Relaxed point defects in GeS2 (P21/c)

Each is one defect in a periodic cell, named by the atoms that it adds and removes. Nearby atoms may have rearranged, and its site needn't be the most stable one. Unless it was free, the lattice is the bulk crystal's, which may come from another functional.

F in place of one S atom (FGe32S63, atomic moments summing to 0.7 μB), loosely relaxed in r2SCAN+rVV10:
96
Lattice="6.5523 0 11.4484 6.886 0 -11.4385 0 16.1224 0" pbc="T T T"
S 7.334 5.333 -10.288
S 7.995 10.918 -9.011
Ge 5.652 4.941 -8.87
Ge 5.801 10.508 -8.895
Ge 8.019 13.017 -8.281
Ge 7.897 2.464 -8.234
S 5.693 2.828 -8.177
S 9.046 4.124 -7.27
S 8.31 0.586 -7.097
S 5.607 6.275 -7.093
S 5.001 9.87 -6.905
S 6.337 13.408 -6.867
S 7.176 2.918 -4.659
S 3.867 2.688 -4.608
S 10.591 2.551 -4.525
S 8.534 6.278 -4.515
S 5.265 15.544 -4.351
S 7.968 9.894 -4.332
S 4.587 11.999 -4.17
Ge 2.34 8.06 -3.398
Ge 8.992 8.132 -3.379
S 4.54 8.465 -3.447
S 11.205 8.465 -3.435
Ge 2.178 2.418 -3.188
Ge 8.784 2.394 -3.171
Ge 5.512 3.152 -3.197
S 7.911 13.352 -3.244
Ge 5.701 13.681 -3.2
Ge 7.934 11.229 -2.557
Ge 7.726 5.628 -2.521
Ge 4.559 10.5 -2.537
Ge 11.254 10.489 -2.52
Ge 4.434 0.05 -2.364
S 5.525 5.235 -2.407
S 2.226 0.379 -2.284
Ge 11.443 16.078 -2.13
F 9.693 0.211 -1.969
S 2.179 3.91 -1.555
S 8.904 3.983 -1.578
S 5.539 1.764 -1.445
S 1.481 7.46 -1.416
S 8.139 7.526 -1.399
S 12.289 1.797 -1.275
S 4.877 14.314 -1.218
S 2.843 10.751 -1.138
S 6.25 10.826 -1.143
S 9.564 10.804 -1.108
S 11.892 14.2 -1.077
S 3.854 5.368 1.124
S 7.16 5.359 1.144
S 10.576 5.353 1.126
S 1.84 1.824 1.222
S 8.516 1.799 1.166
S 11.924 8.637 1.417
S 5.19 8.653 1.4
S 7.882 14.341 1.384
S 1.197 14.372 1.401
S 4.489 12.195 1.562
S 11.199 12.16 1.578
S 4.474 15.716 2.306
S 11.17 15.701 2.252
Ge 8.964 16.072 2.315
S 7.818 10.908 2.448
Ge 2.275 16.09 2.363
Ge 2.152 5.624 2.535
Ge 8.865 5.627 2.526
Ge 5.618 10.524 2.534
Ge 5.49 4.962 2.57
Ge 7.706 2.455 3.161
Ge 7.842 13.011 3.164
Ge 4.472 13.68 3.204
Ge 11.19 13.678 3.188
S 5.51 2.849 3.266
S 2.161 7.661 3.448
Ge 4.363 8.024 3.394
Ge 11.094 8.007 3.407
S 8.889 7.656 3.457
S 8.849 4.109 4.142
S 8.135 0.58 4.299
S 5.449 6.306 4.342
S 4.807 9.895 4.524
S 2.764 13.415 4.609
S 6.17 13.397 4.595
S 9.483 13.432 4.597
S 7.014 2.665 6.886
S 8.44 6.193 6.927
S 7.812 9.775 7.08
S 5.103 15.51 7.226
S 4.374 12.012 7.305
S 7.788 13.211 8.062
Ge 5.338 3.073 8.312
Ge 5.605 13.597 8.272
Ge 7.778 11.124 8.842
Ge 7.598 5.574 8.912
S 5.394 5.194 8.987
S 6.097 10.77 10.275

F in place of one S atom (FGe32S63, charge +1), loosely relaxed in HSE06:
96
Lattice="6.5523 0 11.4484 6.886 0 -11.4385 0 16.1224 0" pbc="T T T"
S 7.486 4.937 -10.115
Ge 7.897 2.814 -8.867
S 8.011 10.974 -8.933
Ge 5.601 4.869 -8.799
Ge 5.84 10.498 -8.843
S 5.775 2.72 -8.248
Ge 7.957 13.044 -8.159
F 8.31 0.874 -7.872
S 9.186 3.861 -7.398
S 5.674 6.217 -7.073
S 5.083 9.818 -6.859
S 6.246 13.417 -6.812
S 9.561 13.516 -6.727
S 3.989 2.676 -4.613
S 7.301 2.665 -4.593
S 10.699 2.668 -4.58
S 8.637 6.231 -4.529
S 7.953 9.805 -4.305
S 5.32 15.505 -4.306
S 4.537 11.998 -4.114
S 11.245 8.475 -3.454
Ge 2.306 8.115 -3.372
Ge 9.059 8.094 -3.388
S 4.499 8.463 -3.421
Ge 2.286 2.444 -3.211
Ge 8.985 2.418 -3.19
Ge 5.633 3.088 -3.187
S 7.884 13.239 -3.228
Ge 5.701 13.639 -3.153
Ge 7.833 5.578 -2.557
S 5.648 5.189 -2.489
Ge 4.523 10.486 -2.508
Ge 11.252 10.486 -2.513
Ge 7.906 11.135 -2.535
Ge 4.492 0.046 -2.352
Ge 11.18 0.029 -2.307
S 2.298 0.414 -2.314
S 8.994 0.403 -2.261
S 8.962 3.926 -1.578
S 2.295 3.975 -1.615
S 5.564 1.764 -1.414
S 12.268 1.751 -1.384
S 8.244 7.445 -1.419
S 1.486 7.452 -1.405
S 4.902 14.324 -1.187
S 11.61 14.3 -1.16
S 2.825 10.734 -1.099
S 6.226 10.747 -1.128
S 9.547 10.719 -1.111
S 1.86 1.734 0.85
S 3.93 5.404 1.144
S 7.245 5.433 1.144
S 10.669 5.39 1.122
S 8.556 1.806 1.195
S 5.087 8.735 1.414
S 7.796 14.385 1.424
S 12.057 8.601 1.481
S 1.019 14.409 1.496
S 11.198 12.102 1.622
S 4.377 12.297 1.634
Ge 2.223 16.112 2.147
S 11.116 15.634 2.262
Ge 8.939 16.065 2.344
Ge 8.948 5.662 2.521
S 7.696 10.951 2.469
S 4.351 15.827 2.515
Ge 5.595 5.016 2.563
Ge 5.509 10.599 2.561
Ge 2.327 5.587 2.651
Ge 7.806 2.49 3.173
Ge 7.758 13.044 3.181
Ge 11.116 13.629 3.214
S 5.628 2.93 3.293
Ge 4.377 13.724 3.313
Ge 11.187 7.984 3.434
Ge 4.356 8.065 3.401
S 2.16 7.594 3.504
S 8.992 7.666 3.458
S 8.991 4.133 4.114
S 8.163 0.621 4.321
S 5.464 6.356 4.322
S 4.729 9.925 4.541
S 9.41 13.402 4.609
S 6.118 13.476 4.629
S 7.125 2.718 6.876
S 8.41 6.274 6.914
S 7.787 9.839 7.151
S 5.129 15.518 7.168
S 4.394 12.004 7.325
S 7.72 13.267 8.242
Ge 5.447 3.083 8.291
Ge 5.533 13.647 8.308
Ge 7.64 5.597 8.886
Ge 7.74 11.161 8.925
S 5.465 5.174 9.019
S 6.059 10.748 10.319

F in place of one S atom (FGe32S63, atomic moments summing to 0.6 μB), relaxed in HSE06:
96
Lattice="6.5523 0 11.4484 6.886 0 -11.4385 0 16.1224 0" pbc="T T T"
S 7.425 5.312 -10.328
Ge 5.749 4.878 -8.933
S 8.041 10.921 -8.885
Ge 5.868 10.497 -8.844
Ge 7.979 2.407 -8.419
S 5.785 2.753 -8.295
Ge 8.036 13.051 -8.223
F 8.204 1.024 -7.363
S 9.109 4.006 -7.356
S 5.684 6.191 -7.153
S 5.071 9.788 -6.884
S 6.342 13.452 -6.834
S 3.945 2.687 -4.614
S 7.237 2.664 -4.585
S 10.645 2.681 -4.604
S 8.587 6.274 -4.526
S 7.95 9.858 -4.268
S 5.275 15.511 -4.291
S 4.565 11.992 -4.104
Ge 2.298 8.131 -3.391
Ge 9.021 8.119 -3.364
S 4.492 8.475 -3.404
S 11.21 8.495 -3.409
Ge 8.94 2.433 -3.205
Ge 2.221 2.477 -3.235
Ge 5.578 3.104 -3.179
S 7.857 13.291 -3.135
Ge 5.665 13.659 -3.12
Ge 7.788 5.599 -2.559
S 5.6 5.207 -2.487
Ge 4.521 10.492 -2.485
Ge 11.24 10.512 -2.484
Ge 7.891 11.172 -2.489
Ge 4.412 0.063 -2.357
Ge 11.171 0.063 -2.322
S 2.222 0.445 -2.334
S 8.981 0.422 -2.269
S 8.922 3.941 -1.593
S 2.204 3.985 -1.629
S 5.483 1.776 -1.408
S 12.247 1.798 -1.415
S 1.445 7.48 -1.439
S 8.195 7.457 -1.404
S 4.798 14.347 -1.174
S 11.61 14.345 -1.159
S 6.214 10.747 -1.092
S 9.54 10.749 -1.076
S 2.816 10.759 -1.093
S 1.862 1.819 1.047
S 10.662 5.312 1.096
S 3.941 5.384 1.112
S 7.252 5.357 1.133
S 8.542 1.763 1.179
Ge 2.69 15.849 1.218
S 12.054 8.632 1.44
S 5.16 8.705 1.417
S 1.07 14.308 1.385
S 7.897 14.306 1.426
S 11.239 12.122 1.631
S 4.493 12.265 1.63
S 11.154 15.662 2.289
Ge 8.967 16.038 2.338
Ge 5.58 4.977 2.543
Ge 2.229 5.563 2.509
Ge 8.968 5.589 2.503
S 7.778 10.894 2.522
Ge 5.582 10.556 2.579
S 4.408 15.803 2.636
Ge 7.77 2.45 3.151
Ge 7.835 12.999 3.206
Ge 11.194 13.649 3.224
S 5.591 2.879 3.251
Ge 4.451 13.695 3.316
S 9.013 7.609 3.412
Ge 4.38 8.018 3.387
Ge 11.207 7.956 3.385
S 2.207 7.559 3.471
S 8.945 4.082 4.115
S 8.14 0.581 4.299
S 5.516 6.324 4.297
S 4.771 9.876 4.539
S 6.188 13.417 4.646
S 9.488 13.398 4.621
S 2.747 13.385 4.687
S 7.075 2.743 6.832
S 8.404 6.298 6.886
S 7.801 9.873 7.141
S 5.117 15.529 7.157
S 4.38 12.021 7.347
Ge 5.4 3.118 8.249
S 7.712 13.287 8.241
Ge 5.525 13.672 8.313
S 5.415 5.225 8.932
Ge 7.599 5.625 8.851
Ge 7.735 11.182 8.923
S 6.062 10.773 10.328

F in place of one S atom (FGe32S63, charge -1), relaxed in HSE06:
96
Lattice="6.5523 0 11.4484 6.886 0 -11.4385 0 16.1224 0" pbc="T T T"
S 7.407 5.381 -10.312
Ge 5.75 4.87 -8.925
S 8.024 10.91 -8.856
Ge 5.869 10.496 -8.831
Ge 8.008 2.376 -8.405
S 5.797 2.764 -8.276
Ge 8.077 13.088 -8.269
S 9.07 4.041 -7.331
F 8.168 1.08 -7.232
S 5.661 6.189 -7.144
S 5.049 9.772 -6.878
S 6.368 13.453 -6.856
S 3.939 2.78 -4.652
S 7.215 2.648 -4.557
S 10.623 2.682 -4.615
S 8.58 6.279 -4.502
S 7.946 9.853 -4.26
S 5.291 15.511 -4.311
S 4.603 11.956 -4.147
Ge 2.297 8.123 -3.368
S 4.492 8.464 -3.384
S 11.21 8.493 -3.38
Ge 2.201 2.491 -3.306
Ge 9.018 8.124 -3.341
Ge 8.934 2.425 -3.198
Ge 5.548 3.093 -3.163
S 7.865 13.287 -3.153
Ge 5.667 13.65 -3.153
S 2.15 0.42 -2.527
Ge 7.788 5.593 -2.535
Ge 4.524 10.499 -2.495
Ge 11.241 10.515 -2.459
Ge 7.894 11.18 -2.487
Ge 4.336 0.032 -2.399
S 5.605 5.19 -2.439
Ge 11.192 0.071 -2.33
S 8.996 0.415 -2.261
S 2.144 3.931 -1.632
S 8.934 3.934 -1.586
S 5.362 1.758 -1.409
S 12.275 1.811 -1.441
S 1.449 7.459 -1.419
S 8.192 7.454 -1.383
S 4.718 14.309 -1.235
S 11.643 14.363 -1.157
S 2.827 10.771 -1.091
S 6.212 10.761 -1.095
S 9.534 10.757 -1.06
Ge 2.962 15.815 0.938
S 1.909 1.816 1.115
S 10.661 5.304 1.094
S 3.926 5.39 1.108
S 7.244 5.36 1.112
S 8.543 1.75 1.175
S 12.035 8.632 1.444
S 5.171 8.731 1.423
S 1.197 14.277 1.36
S 7.881 14.307 1.452
S 11.207 12.103 1.656
S 4.524 12.297 1.665
S 11.166 15.666 2.267
Ge 8.979 16.029 2.345
Ge 5.572 4.974 2.524
Ge 2.223 5.565 2.522
Ge 8.959 5.59 2.485
S 7.796 10.898 2.542
Ge 5.593 10.586 2.597
S 4.395 15.84 2.784
Ge 7.751 2.438 3.136
S 5.572 2.869 3.206
Ge 7.836 13.003 3.239
Ge 11.217 13.658 3.224
S 8.992 7.608 3.397
Ge 11.19 7.95 3.382
Ge 4.395 8.022 3.383
Ge 4.448 13.753 3.362
S 2.224 7.572 3.479
S 8.905 4.088 4.098
S 8.161 0.593 4.304
S 5.542 6.321 4.279
S 4.793 9.863 4.553
S 9.505 13.434 4.626
S 2.76 13.271 4.713
S 6.189 13.343 4.687
S 7.045 2.816 6.779
S 8.405 6.294 6.903
S 5.12 15.525 7.147
S 7.789 9.857 7.162
S 4.382 12.015 7.366
Ge 5.384 3.135 8.227
S 7.718 13.274 8.228
Ge 5.534 13.675 8.312
S 5.396 5.24 8.919
Ge 7.589 5.61 8.862
Ge 7.735 11.179 8.938
S 6.065 10.778 10.349
